Relaxed structures: Fm-3m Co2FeAl(100) on P4/nmm LaOCl(001)

1 cell of Co2FeAl(100) on 1 of LaOCl(001), with [01-1] along [100]; the film is strained by +2.7% and +2.7% in the plane and −3.0% along its normal. The learned potential PET-MAD placed the film on the substrate, for up to three pairs of terminations. DFT then relaxed up to 6 Å on each side of the interface, with the rest of the substrate held and the rest of the film rigid, and the same atoms of each slab alone.

The interface (5 Al, 6 Cl, 10 Co, 5 Fe, 6 La and 6 O atoms), relaxed in r2SCAN+rVV10:
38
Lattice="4.0991 0 0 0 4.0991 0 0 0 48" pbc="T T F"
Cl 2.048 0.003 7.191
La 0.003 2.049 8.604
O 0.005 0.001 9.819
O 2.054 2.05 9.816
La 2.052 0.002 11.026
Cl 0 2.05 12.379
Cl 2.05 0 14.181
La 0 2.05 15.512
O 0 0 16.725
O 2.05 2.05 16.725
La 2.05 0 17.937
Cl 0 2.05 19.268
Cl 2.05 0 21.07
La 0.006 2.049 22.392
O 0.007 0 23.604
O 2.058 2.049 23.603
La 2.058 0 24.815
Cl 0.015 2.049 26.116
Fe 0.036 2.046 28.619
Al 2.083 4.096 28.602
Co 2.086 2.046 29.894
Co 0.035 4.096 29.894
Al 0.037 2.046 31.342
Fe 2.086 4.096 31.372
Co 2.087 2.046 32.704
Co 0.037 4.096 32.705
Fe 0.038 2.046 34.107
Al 2.088 4.096 34.107
Co 2.088 2.046 35.476
Co 0.038 4.096 35.476
Al 0.038 2.046 36.845
Fe 2.088 4.096 36.845
Co 2.088 2.046 38.213
Co 0.038 4.096 38.213
Fe 0.038 2.046 39.582
Al 2.088 4.096 39.582
Co 2.088 2.046 40.951
Co 0.038 4.096 40.951

The strained slab of Fm-3m Co2FeAl(100) alone (5 Al, 10 Co and 5 Fe atoms), relaxed in r2SCAN+rVV10:
20
Lattice="4.0991 0 0 0 4.0991 0 0 0 25.6" pbc="T T F"
Al 2.103 4.093 6.585
Fe 0.054 2.044 6.672
Co 2.103 2.044 7.884
Co 0.054 4.094 7.885
Al 0.054 2.044 9.355
Fe 2.103 4.094 9.367
Co 2.103 2.044 10.704
Co 0.054 4.094 10.705
Fe 0.054 2.044 12.116
Al 2.103 4.094 12.116
Co 2.103 2.044 13.484
Co 0.054 4.094 13.484
Al 0.054 2.044 14.853
Fe 2.103 4.094 14.853
Co 2.103 2.044 16.222
Co 0.054 4.094 16.222
Fe 0.054 2.044 17.591
Al 2.103 4.094 17.591
Co 2.103 2.044 18.959
Co 0.054 4.094 18.959

The interface (5 Al, 6 Cl, 10 Co, 5 Fe, 6 La and 6 O atoms), relaxed in r2SCAN+rVV10:
38
Lattice="4.0991 0 0 0 4.0991 0 0 0 48" pbc="T T F"
Cl 2.048 0.003 7.451
La 0.003 2.049 8.865
O 0.005 0.001 10.079
O 2.054 2.05 10.076
La 2.052 0.002 11.287
Cl 0 2.05 12.64
Cl 2.05 0 14.442
La 0 2.05 15.773
O 0 0 16.985
O 2.05 2.05 16.985
La 2.05 0 18.198
Cl 0 2.05 19.529
Cl 2.05 0 21.331
La 0.023 2.077 22.666
O 0.025 0.034 23.883
O 2.077 2.079 23.883
La 2.079 0.031 25.099
Cl 0.032 2.107 26.372
Co 0.904 1.024 28.336
Co 3.129 2.949 28.375
Fe 2.983 0.904 29.655
Al 1.051 3.033 29.708
Co 0.974 0.963 31.05
Co 3.057 2.986 31.073
Al 3.036 0.945 32.441
Fe 0.994 3.002 32.44
Co 0.994 0.953 33.821
Co 3.044 3.002 33.821
Fe 3.044 0.953 35.19
Al 0.994 3.002 35.19
Co 0.994 0.953 36.559
Co 3.044 3.002 36.559
Al 3.044 0.953 37.927
Fe 0.994 3.002 37.927
Co 0.994 0.953 39.296
Co 3.044 3.002 39.296
Fe 3.044 0.953 40.665
Al 0.994 3.002 40.665

The strained slab of Fm-3m Co2FeAl(100) alone (5 Al, 10 Co and 5 Fe atoms), relaxed in r2SCAN+rVV10:
20
Lattice="4.0991 0 0 0 4.0991 0 0 0 25.6" pbc="T T F"
Co 1.212 1.185 6.488
Co 3.262 3.235 6.488
Al 1.213 3.235 7.95
Fe 3.262 1.185 7.997
Co 1.213 1.185 9.343
Co 3.262 3.235 9.343
Al 3.262 1.185 10.741
Fe 1.213 3.235 10.735
Co 1.213 1.185 12.116
Co 3.262 3.235 12.116
Fe 3.262 1.185 13.484
Al 1.213 3.235 13.484
Co 1.213 1.185 14.853
Co 3.262 3.235 14.853
Al 3.262 1.185 16.222
Fe 1.213 3.235 16.222
Co 1.213 1.185 17.591
Co 3.262 3.235 17.591
Fe 3.262 1.185 18.959
Al 1.213 3.235 18.959
